Relaxed crystal structures

AgCd2AlTe4 (I-42m), relaxed in HSE06+D3:
{"group": "I-42m", "cell": {"a": 6.367, "c": 12.354}, "sites": [["Ag", "2a", 0, 0, 0], ["Cd", "4d", 0, 0.5, 0.25], ["Al", "2b", 0, 0, 0.5], ["Te", "8i", 0.2385, 0.2385, 0.3824]]}

ZnAlSbTe (R3m), relaxed in HSE06+D3:
{"group": "R3m", "cell": {"a": 4.288, "c": 42.011}, "sites": [["Zn", "3a", 0, 0, 0], ["Zn", "3a", 0, 0, 0.7499], ["Al", "3a", 0, 0, 0.4987], ["Al", "3a", 0, 0, 0.249], ["Sb", "3a", 0, 0, 0.8117], ["Sb", "3a", 0, 0, 0.5621], ["Te", "3a", 0, 0, 0.0613], ["Te", "3a", 0, 0, 0.3117]]}

CdAlBiTe (R3m), relaxed in HSE06+D3:
{"group": "R3m", "cell": {"a": 4.462, "c": 22.12}, "sites": [["Cd", "3a", 0, 0, 0], ["Al", "3a", 0, 0, 0.4988], ["Bi", "3a", 0, 0, 0.1273], ["Te", "3a", 0, 0, 0.6173]]}
